Relaxed crystal structures

CuW2O6 (R32), relaxed in r2SCAN:
{"group": "R32", "cell": {"a": 5.148, "c": 13.58}, "sites": [["Cu", "3a", 0, 0, 0], ["W", "6c", 0, 0, 0.2486], ["O", "9d", 0.3929, 0, 0], ["O", "9e", 0.5827, 0, 0.5]]}

CuV2O5 (P1), relaxed in r2SCAN:
{"group": "P1", "cell": {"a": 3.686, "b": 6.076, "c": 8.739, "alpha": 98.35, "beta": 100.04, "gamma": 107.51}, "sites": [["Cu", "1a", 0, 0, 0], ["Cu", "1a", 0.2917, 0.5271, 0.997], ["V", "1a", 0.1395, 0.4178, 0.3332], ["V", "1a", 0.1618, 0.1919, 0.6687], ["V", "1a", 0.8386, 0.8243, 0.3314], ["V", "1a", 0.867, 0.5983, 0.6672], ["O", "1a", 0.0144, 0.7019, 0.8652], ["O", "1a", 0.021, 0.1327, 0.3947], ["O", "1a", 0.0292, 0.3143, 0.1371], ["O", "1a", 0.2423, 0.2186, 0.868], ["O", "1a", 0.309, 0.5217, 0.6202], ["O", "1a", 0.3172, 0.7619, 0.3536], ["O", "1a", 0.6831, 0.255, 0.6454], ["O", "1a", 0.6983, 0.4963, 0.3818], ["O", "1a", 0.7287, 0.7967, 0.1308], ["O", "1a", 0.9805, 0.8839, 0.6057]]}

CuTiVO5 (P-1), no spin, relaxed in r2SCAN:
{"group": "P-1", "cell": {"a": 3.668, "b": 6.228, "c": 9.044, "alpha": 104.39, "beta": 98.63, "gamma": 106.9}, "sites": [["Cu", "1a", 0, 0, 0], ["Cu", "1c", 0, 0.5, 0], ["Ti", "2i", 0.1315, 0.3872, 0.3336], ["V", "2i", 0.1638, 0.2077, 0.6688], ["O", "2i", 0.0091, 0.0992, 0.3863], ["O", "2i", 0.0093, 0.7201, 0.8739], ["O", "2i", 0.2713, 0.2921, 0.8621], ["O", "2i", 0.3022, 0.5205, 0.6151], ["O", "2i", 0.3164, 0.7368, 0.3575]]}

CuV2O5 (P-1), relaxed in r2SCANh:
{"group": "P-1", "cell": {"a": 3.663, "b": 6.16, "c": 8.928, "alpha": 104.43, "beta": 97.7, "gamma": 107.17}, "sites": [["Cu", "1a", 0, 0, 0], ["Cu", "1c", 0, 0.5, 0], ["V", "2i", 0.1457, 0.3974, 0.3397], ["V", "2i", 0.154, 0.2054, 0.6681], ["O", "2i", 0.0096, 0.2808, 0.14], ["O", "2i", 0.0131, 0.0982, 0.3861], ["O", "2i", 0.2533, 0.2915, 0.8634], ["O", "2i", 0.2924, 0.5148, 0.6079], ["O", "2i", 0.3223, 0.7353, 0.358]]}

Cu2Ta4O11 (P-1), relaxed in r2SCAN:
{"group": "P-1", "cell": {"a": 6.466, "b": 6.189, "c": 6.53, "alpha": 100.07, "beta": 97.08, "gamma": 122.02}, "sites": [["Cu", "1b", 0, 0, 0.5], ["Cu", "1f", 0.5, 0, 0.5], ["Ta", "1a", 0, 0, 0], ["Ta", "1h", 0.5, 0.5, 0.5], ["Ta", "2i", 0.3161, 0.6296, -0.0087], ["O", "1d", 0.5, 0, 0], ["O", "2i", 0.3186, 0.2749, -0.0395], ["O", "2i", 0.9577, 0.2954, 0.0052], ["O", "2i", 0.1821, 0.1584, 0.3138], ["O", "2i", 0.4134, 0.6848, 0.3168], ["O", "2i", 0.7016, 0.4642, 0.3084]]}

Cu2Nb4O11 (P1), relaxed in r2SCAN:
{"group": "P1", "cell": {"a": 6.495, "b": 6.154, "c": 6.579, "alpha": 99.93, "beta": 96.78, "gamma": 122.38}, "sites": [["Cu", "1a", 0, 0.02, 0.51], ["Cu", "1a", 0.4804, -0.0411, 0.4669], ["Nb", "1a", -0.0092, -0.0392, 0.0118], ["Nb", "1a", 0.5261, 0.501, 0.4667], ["Nb", "1a", 0.285, 0.5668, -0.0545], ["Nb", "1a", 0.6558, 0.3116, -0.0392], ["O", "1a", 0.4774, -0.051, -0.0407], ["O", "1a", 0.2911, 0.2192, 0.9317], ["O", "1a", 0.6549, 0.674, 0.0042], ["O", "1a", 0.9385, 0.2474, -0.0172], ["O", "1a", 0.0231, 0.6586, 0.9632], ["O", "1a", 0.1744, 0.118, 0.3019], ["O", "1a", 0.8074, 0.811, 0.6696], ["O", "1a", 0.399, 0.6458, 0.2874], ["O", "1a", 0.5711, 0.2731, 0.6531], ["O", "1a", 0.6814, 0.4183, 0.2736], ["O", "1a", 0.2631, 0.4724, 0.6573]]}

CuV2O5 (P-1), relaxed in r2SCAN:
{"group": "P-1", "cell": {"a": 3.682, "b": 6.102, "c": 8.723, "alpha": 81.78, "beta": 82.86, "gamma": 72.78}, "sites": [["Cu", "2i", 0.0088, 0.2471, 0.0002], ["V", "2i", 0.101, 0.8955, 0.3349], ["V", "2i", 0.1982, 0.5105, 0.6599], ["O", "2i", 0.0558, 0.8266, 0.6075], ["O", "2i", 0.1252, 0.9495, 0.1388], ["O", "2i", 0.1293, 0.5099, 0.8544], ["O", "2i", 0.2599, 0.5461, 0.3871], ["O", "2i", 0.3675, 0.1796, 0.6412]]}

CuV2O5 (Pnma), relaxed in r2SCAN:
{"group": "Pnma", "cell": {"a": 9.663, "b": 3.594, "c": 10.706}, "sites": [["Cu", "4c", 0.1603, 0.25, 0.2267], ["V", "4c", 0.3736, 0.25, 0.4961], ["V", "4c", 0.064, 0.25, 0.5988], ["O", "4c", 0.2408, 0.25, 0.6336], ["O", "4c", 0.4747, 0.25, 0.7713], ["O", "4c", 0.2748, 0.25, 0.3726], ["O", "4c", 0.5726, 0.25, 0.4508], ["O", "4c", 0.9395, 0.25, 0.4545]]}
